Relaxed surfaces of VAgCs2S4 (Fddd)

Miller indices refer to the conventional cell with roughly a = 6.0 Å, b = 14.2 Å, c = 24.5 Å. A slab's termination, or an adsorbate's site, needn't be the most stable one. Unless it was free, the lattice is the bulk crystal's, which may come from another functional.

A (001) slab (2 Ag, 4 Cs, 8 S and 2 V atoms), relaxed in r2SCAN:
16
Lattice="5.7979 0 0 2.8989 7.0537 0 0 0 26.0791" pbc="T T F"
Cs 2.174 1.763 8.369
S 5.348 3.979 8.708
S 7.698 6.601 8.708
Ag 3.624 5.29 9.949
V 6.523 5.29 9.977
S 1.925 3.996 11.256
S 5.323 6.584 11.256
Cs 5.073 1.763 11.827
Cs 3.624 5.29 14.252
S 3.374 0.47 14.823
S 6.772 3.057 14.823
V 2.174 1.763 16.102
Ag 5.073 1.763 16.13
S 0.999 0.452 17.371
S 3.349 3.075 17.371
Cs 6.523 5.29 17.71

A (001) slab (4 Ag, 8 Cs, 16 S and 4 V atoms), relaxed in r2SCAN:
32
Lattice="5.7979 0 0 0 14.0877 0 0 0 26.7883" pbc="T T F"
Cs 5.648 5.491 8.739
Cs 3.049 12.535 8.739
S 2.575 3.164 9.014
S 0.324 10.207 9.014
S 0.212 0.561 9.144
S 2.687 7.605 9.144
V 1.388 1.937 10.342
V 1.511 8.981 10.342
Ag 4.286 1.916 10.369
Ag 4.411 8.96 10.369
S 0.202 3.327 11.541
S 2.697 10.371 11.541
S 2.54 0.715 11.718
S 0.359 7.759 11.718
Cs 3.095 5.342 12.177
Cs 5.602 12.386 12.177
Cs 0.196 1.662 14.612
Cs 2.703 8.706 14.612
S 5.439 6.289 15.07
S 3.258 13.333 15.07
S 3.101 3.677 15.247
S 5.596 10.721 15.247
Ag 1.387 5.088 16.419
V 4.287 5.068 16.446
Ag 1.512 12.132 16.419
V 4.41 12.111 16.446
S 3.111 6.443 17.644
S 5.586 13.487 17.644
S 5.474 3.841 17.774
S 3.223 10.885 17.774
Cs 2.749 1.513 18.049
Cs 0.15 8.557 18.049

A (012) slab (6 Ag, 12 Cs, 24 S and 6 V atoms), relaxed in r2SCAN with the first 22 atoms held:
48
Lattice="5.7979 0 0 2.8989 18.6475 0 0 0 31.5401" pbc="T T F"
S 3.883 10.835 12.426
S 2.434 5.847 12.803
Cs 6.523 16.497 13.254
Cs 2.174 2.15 13.673
S 6.263 12.8 14.125
S 4.814 7.812 14.501
V 3.624 5.996 14.617
Ag 6.523 5.996 14.617
S 4.814 4.18 14.732
S 3.364 17.839 15.109
Cs 2.174 9.842 15.561
Cs 3.624 14.142 15.979
S 2.434 6.145 16.431
S 3.883 1.157 16.808
Ag 5.073 17.988 16.923
V 7.972 17.988 16.923
S 6.782 16.171 17.039
S 5.333 11.184 17.416
Cs 0.725 3.186 17.867
Cs 5.073 7.486 18.286
S 3.364 18.136 18.737
S 7.713 13.149 19.114
S 5.515 0.411 8.287
Cs 7.944 15.58 9.238
Ag 3.721 0.574 9.994
S 2.003 2.399 10.036
V 0.835 0.553 10.096
S 4.935 17.383 10.227
S 6.186 12.575 10.484
Cs 4.98 4.087 11.035
Cs 6.713 9.053 11.632
S 5.39 0.679 11.902
Ag 2.147 12.656 12.262
V 5.044 12.679 12.317
S 3.838 14.482 12.276
V 6.552 11.305 19.223
S 1.96 9.501 19.264
Ag 3.651 11.328 19.278
S 3.307 4.657 19.638
Cs 4.882 14.931 19.909
Cs 3.717 1.25 20.505
S 5.41 11.409 21.056
S 6.661 6.601 21.313
V 2.064 4.784 21.444
S 0.896 2.937 21.504
Ag 4.976 4.763 21.546
Cs 3.652 8.404 22.302
S 3.182 4.925 23.254

A (013) slab (6 Ag, 12 Cs, 24 S and 6 V atoms), relaxed in r2SCAN with the first 20 atoms held:
48
Lattice="5.7979 0 0 0 24.4234 0 0 0 26.9305" pbc="T T F"
S 3.364 6.56 11.697
S 0.465 11.695 11.712
S 2.434 18.772 11.697
S 5.333 23.906 11.712
S 1.915 1.733 13.009
S 3.883 13.945 13.009
Cs 0.725 8.228 13.265
Cs 5.073 20.44 13.265
Ag 2.174 12.183 13.465
V 5.073 12.183 13.465
V 0.725 24.395 13.465
Ag 3.624 24.395 13.465
Cs 5.073 3.926 13.666
Cs 0.725 16.138 13.666
S 3.883 10.421 13.922
S 1.915 22.633 13.922
S 5.333 0.46 15.219
S 2.434 5.595 15.234
S 0.465 12.672 15.219
S 3.364 17.806 15.234
S 3.214 5.549 8.225
S 2.584 17.761 8.225
S 0.943 7.863 9.546
S 4.855 20.074 9.546
Ag 5.023 6.076 9.842
Ag 0.775 18.288 9.842
Cs 3.753 2.452 9.884
Cs 2.045 14.664 9.884
V 2.109 6.07 9.975
V 3.689 18.282 9.975
Cs 3.738 9.72 10.239
Cs 2.06 21.932 10.239
S 0.907 4.32 10.502
S 4.891 16.532 10.502
S 4.891 7.834 16.429
S 0.907 20.046 16.429
Cs 2.06 2.434 16.692
Cs 3.738 14.646 16.692
V 3.689 6.085 16.955
Cs 2.045 9.703 17.046
V 2.109 18.296 16.955
Cs 3.753 21.914 17.046
Ag 0.775 6.079 17.089
Ag 5.023 18.29 17.089
S 4.855 4.292 17.384
S 0.943 16.504 17.384
S 2.584 6.606 18.705
S 3.214 18.818 18.705
